Relaxed structures from a DFT study of the aqueous equilibrium [Y(OH)(H2O)7]²⁺ ⇌ [Y(OH)2(H2O)5]⁺ + H2O + H⁺

They can include metastable forms and fragments. Learned potentials proposed many of the starting structures.

A dissolved species (15 H, 8 O and 1 Y atoms, charge +2, singlet), relaxed in B3LYP-D4 in a continuum of water:
24
pbc="F F F"
Y 0.055 0.005 -0.15
O -2.178 0.913 -0.611
O -1.202 -1.639 -1.465
O 1.22 -0.584 1.957
O -0.273 1.894 1.321
O 1.495 -1.868 -0.677
O 2.288 1.036 -0.089
O 0.403 0.981 -2.052
O -1.48 -1.147 1.364
H 0.504 2.243 1.787
H 1.546 -2.16 -1.602
H 2.189 -0.626 1.944
H -0.272 0.947 -2.743
H -2.211 1.744 -1.111
H -2.028 -1.253 -1.799
H -1.664 -0.739 2.225
H 2.34 1.632 -0.855
H 0.934 -1.41 2.378
H -0.735 2.669 0.963
H 2.415 -1.795 -0.377
H -0.762 -2.018 -2.242
H 2.542 1.572 0.678
H -2.784 1.033 0.137
H -2.342 -1.427 1.018

A dissolved species (13 H, 7 O and 1 Y atoms, charge +2, singlet), relaxed in B3LYP-D4 in a continuum of water:
21
pbc="F F F"
Y 0.096 -0.352 0.091
O 2.343 -0.442 -0.799
O 0.346 -2.223 0.965
O 1.513 0.843 1.63
O -0.03 -0.843 -2.255
O -1.256 0.458 1.924
O -0.266 1.901 -0.705
O -2.201 -0.767 -0.535
H 2.305 1.303 1.308
H -0.948 2.105 -1.365
H 0.767 -0.772 -2.804
H -2.841 -0.85 0.19
H -1.751 -0.198 2.441
H 0.404 -3.057 1.441
H 3.048 -0.672 -0.171
H -0.765 -0.525 -2.804
H 1.093 1.44 2.27
H -0.238 2.663 -0.106
H -2.399 -1.497 -1.144
H 2.674 0.326 -1.292
H -1.894 1.162 1.719

A dissolved species (11 H, 6 O and 1 Y atoms, charge +2, singlet), relaxed in B3LYP-D4 in a continuum of water:
18
pbc="F F F"
Y 0.163 0.333 0.13
O 1.746 -0.359 -1.488
O 0.894 2.193 0.661
O -1.093 -1.676 -0.311
O -0.998 1.137 -1.758
O -1.649 0.54 1.619
O 1.53 -0.946 1.558
H 2.363 -1.088 -1.313
H 1.517 -0.416 -2.43
H 1.117 3.089 0.929
H -2.062 -1.702 -0.25
H -0.86 -2.234 -1.071
H -0.752 1.97 -2.191
H -1.317 0.547 -2.46
H -1.688 1.238 2.292
H -2.179 -0.2 1.955
H 1.323 -1.867 1.783
H 1.946 -0.558 2.345

A dissolved species (15 H, 8 O and 1 Y atoms, charge +2, singlet), relaxed in B3LYP-D4 in a continuum of water:
24
pbc="F F F"
Y -0.114 0.018 -0.134
O 1.187 2.058 -0.565
O 1.166 -0.324 -2.186
O -0.03 1.257 1.941
O -1.512 1.158 -1.329
O 2.21 -0.449 0.509
O -0.807 -2.062 -1.176
O -2.343 -0.366 0.816
O -0.033 -1.708 1.632
H 1.885 2.309 0.061
H 0.667 2.863 -0.714
H 1.604 0.492 -2.477
H 0.69 -0.653 -2.965
H -0.065 2.226 1.883
H -0.664 1.014 2.635
H -1.197 1.715 -2.053
H 2.922 -0.128 -0.067
H 2.476 -0.208 1.41
H -1.509 -2.541 -0.708
H -1.088 -2.035 -2.105
H -2.961 0.294 0.46
H -2.46 -0.341 1.779
H -0.783 -2.317 1.723
H 0.757 -2.271 1.63

A dissolved species with 12 outer waters (39 H, 20 O and 1 Y atoms, charge +2, singlet), relaxed in B3LYP-D4 in a continuum of water:
60
pbc="F F F"
Y 0.729 -0.526 0.225
O 2.059 1.488 0.457
O 1.77 -0.136 -1.95
O 0.383 0.275 2.477
O -0.705 0.946 -0.697
O 3.105 -1.163 0.496
O 0.492 -2.516 -1.087
O -1.528 -1.386 0.79
O 1.087 -2.382 1.803
H 2.593 1.538 1.267
H 1.759 2.401 0.234
H 1.773 0.812 -2.224
H 1.302 -0.61 -2.674
H 0.121 1.224 2.637
H -0.256 -0.272 2.986
H -0.386 1.308 -1.535
H 3.664 -0.732 -0.168
H 3.358 -0.754 1.358
H -0.135 -3.19 -0.752
H 0.288 -2.372 -2.043
H -2.24 -0.977 0.245
H -1.768 -1.28 1.739
H 0.419 -2.951 2.251
H 1.81 -2.972 1.547
O 1.529 2.487 -2.77
H 1.44 3.083 -1.987
H 2.229 2.872 -3.318
O -0.939 2.317 -4.024
H -0.057 2.403 -3.591
H -1.484 3.01 -3.621
O -1.464 -4.049 0.282
H -2.24 -4.422 -0.162
H -1.676 -3.097 0.448
O 0.161 -1.642 -3.611
H 0.354 -2.109 -4.437
H -0.694 -1.145 -3.75
O -0.851 -3.958 2.963
H -0.604 -4.752 3.461
H -1.182 -4.262 2.087
O -2.084 -0.194 -3.837
H -2.51 -0.228 -2.951
H -1.707 0.717 -3.894
O -1.591 -1.372 3.513
H -2.306 -1.192 4.141
H -1.422 -2.341 3.54
O -2.986 -0.138 -1.165
H -3.715 0.472 -0.977
H -2.127 0.39 -1.014
O -1.32 3.208 0.422
H -2.195 3.512 0.141
H -1.165 2.297 -0.004
O -0.396 2.8 2.929
H -0.789 3.046 2.053
H 0.35 3.407 3.052
O 1.137 3.886 -0.448
H 0.192 3.857 -0.152
H 1.485 4.756 -0.202
O 3.163 0.275 2.832
H 3.577 0.132 3.696
H 2.194 0.199 2.974

A dissolved species with 12 outer waters (39 H, 20 O and 1 Y atoms, charge +2, singlet), relaxed in B3LYP-D4 in a continuum of water:
60
pbc="F F F"
Y -0.33 -0.81 -0.377
O 0.921 1.286 -0.926
O 0.483 -1.258 -2.619
O 0.145 0.344 1.704
O -1.831 0.378 -1.574
O 1.965 -1.487 -0.179
O -1.311 -2.823 -1.235
O -2.431 -0.95 0.933
O -0.086 -2.544 1.392
H 1.567 1.669 -0.286
H 0.235 1.986 -1.018
H 1.031 -0.564 -3.048
H -0.233 -1.495 -3.246
H 0.009 1.327 1.659
H -0.444 0.054 2.441
H -1.68 0.368 -2.529
H 2.623 -1.322 -0.907
H 2.397 -1.149 0.631
H -1.936 -3.302 -0.652
H -1.692 -2.771 -2.138
H -3.203 -0.508 0.499
H -2.384 -0.618 1.859
H -0.853 -3.153 1.444
H 0.687 -3.104 1.226
O -1.356 2.85 -0.878
H -1.604 3.481 -1.568
H -1.666 1.935 -1.182
O -1.808 -2.239 -3.882
H -1.784 -2.892 -4.599
H -2.539 -1.641 -4.106
O -0.184 3.056 1.6
H 0.772 3.162 1.416
H -0.634 3.117 0.726
O 3.903 -0.921 -1.977
H 3.466 -0.247 -2.538
H 4.397 -0.415 -1.291
O 2.159 0.811 -3.292
H 2.086 1.473 -3.996
H 1.741 1.201 -2.485
O 2.501 2.6 0.932
H 2.833 1.857 1.478
H 3.281 3.111 0.669
O -1.873 2.624 3.758
H -1.221 2.856 3.058
H -1.506 2.986 4.579
O -4.261 0.292 -0.648
H -3.389 0.342 -1.155
H -4.799 -0.361 -1.119
O -1.883 -0.068 3.466
H -1.913 -0.569 4.295
H -1.942 0.894 3.703
O -2.615 -3.665 1.03
H -3.335 -4.17 1.434
H -2.841 -2.711 1.12
O 2.824 0.05 2.07
H 3.096 -0.235 2.955
H 1.836 0.13 2.094
O 5.053 0.283 0.244
H 4.295 0.239 0.86
H 5.26 1.228 0.173

A dissolved species with 12 outer waters (41 H, 21 O and 1 Y atoms, charge +2, singlet), relaxed in B3LYP-D4 in a continuum of water:
63
pbc="F F F"
Y 0.032 -0.046 0.154
O 1.689 1.703 0
O 1.097 0.055 -2.129
O -0.677 2.175 1.176
O -1.491 1.023 -1.189
O 2.13 -1.392 0.149
O -0.889 -1.847 -1.206
O -2.064 -0.467 1.377
O 0.03 -2.416 1.44
H 2.67 1.576 -0.009
H 1.498 2.416 0.626
H 0.985 0.97 -2.499
H 0.76 -0.539 -2.843
H -1.55 2.385 0.812
H -0.763 2.249 2.154
H -1.167 1.875 -1.516
H 2.713 -1.313 -0.633
H 2.717 -1.164 0.908
H -1.55 -2.4 -0.736
H -1.349 -1.506 -2
H -2.782 0.134 1.055
H -2.056 -0.399 2.362
H -0.758 -2.957 1.228
H 0.785 -2.825 0.985
O 0.968 0.175 2.465
H 0.628 0.932 2.989
H 0.829 -0.592 3.064
O 4.369 1.211 -0.08
H 4.986 1.923 -0.307
H 4.339 0.605 -0.86
O 3.708 -0.317 2.176
H 4.069 0.299 1.504
H 2.836 0.06 2.418
O 0.785 2.49 -3.29
H 0.016 2.316 -3.89
H 0.483 3.181 -2.681
O -2.14 -0.285 -3.271
H -1.937 0.283 -2.43
H -3.094 -0.449 -3.286
O -1.937 -0.358 4.132
H -1.229 -1.025 4.298
H -2.699 -0.625 4.667
O -1.27 1.746 -4.945
H -1.673 1.016 -4.417
H -1.979 2.396 -5.062
O -0.583 1.981 3.873
H -0.496 2.594 4.617
H -1.167 1.239 4.165
O -3.805 1.107 0.019
H -2.955 1.183 -0.523
H -3.972 1.996 0.366
O -2.514 -3.06 0.638
H -2.658 -2.155 1.001
H -3.343 -3.551 0.735
O 0.245 -1.98 4.073
H 0.191 -2.417 3.19
H 0.783 -2.548 4.644
O 3.716 -0.569 -2.016
H 4.099 -0.973 -2.808
H 2.802 -0.271 -2.256
O 0.166 -1.382 -4.298
H 0.183 -2.345 -4.193
H -0.758 -1.12 -4.089

A dissolved species with 12 outer waters (41 H, 21 O and 1 Y atoms, charge +2, singlet), relaxed in B3LYP-D4 in a continuum of water:
63
pbc="F F F"
Y 0.433 -0.199 -0.342
O 2.171 1.506 -0.426
O 1.472 -0.13 -2.594
O -1.243 3.151 0.811
O -0.644 1.549 -1.259
O 2.431 -1.587 -0.343
O -0.575 -1.795 -1.758
O -1.828 -0.129 0.58
O -0.204 -2.258 1.074
H 3.011 1.351 0.06
H 1.869 2.389 -0.109
H 1.887 0.737 -2.72
H 0.832 -0.247 -3.333
H -1.071 2.533 0.042
H -1.426 2.567 1.571
H -0.169 2.062 -1.926
H 2.935 -1.457 -1.162
H 3.088 -1.499 0.409
H -1.328 -2.332 -1.414
H -0.722 -1.593 -2.712
H -2.462 0.245 -0.058
H -1.944 0.392 1.408
H -1.069 -2.565 0.728
H 0.41 -3.019 0.941
O 0.998 0.313 1.885
H 1.501 1.08 2.246
H 0.534 -0.119 2.635
O -3.084 1.014 -1.805
H -3.617 1.799 -1.606
H -2.105 1.287 -1.65
O -2.871 0.554 -4.496
H -3.042 0.725 -3.535
H -3.611 0.003 -4.792
O -0.565 -0.843 -4.298
H -1.407 -0.336 -4.451
H -0.438 -1.405 -5.077
O -1.937 1.235 2.965
H -1.527 0.45 3.389
H -2.82 1.312 3.358
O -0.606 -1.15 3.553
H -0.527 -1.74 2.764
H -0.26 -1.648 4.308
O 1.33 3.867 0.782
H 1.459 4.782 0.492
H 0.344 3.717 0.839
O 2.443 2.463 2.779
H 2.062 3.147 2.172
H 2.383 2.818 3.678
O -2.528 -3.063 -0.372
H -2.781 -3.975 -0.581
H -3.294 -2.494 -0.645
O 4.38 1.312 1.285
H 3.844 1.807 1.952
H 5.205 1.807 1.174
O 1.618 -4.162 0.334
H 2.076 -3.37 -0.025
H 2.223 -4.526 0.998
O 4.194 -1.366 1.625
H 4.346 -0.388 1.607
H 3.801 -1.549 2.492
O -4.446 -1.369 -1.3
H -5.149 -1.146 -0.671
H -3.981 -0.518 -1.475
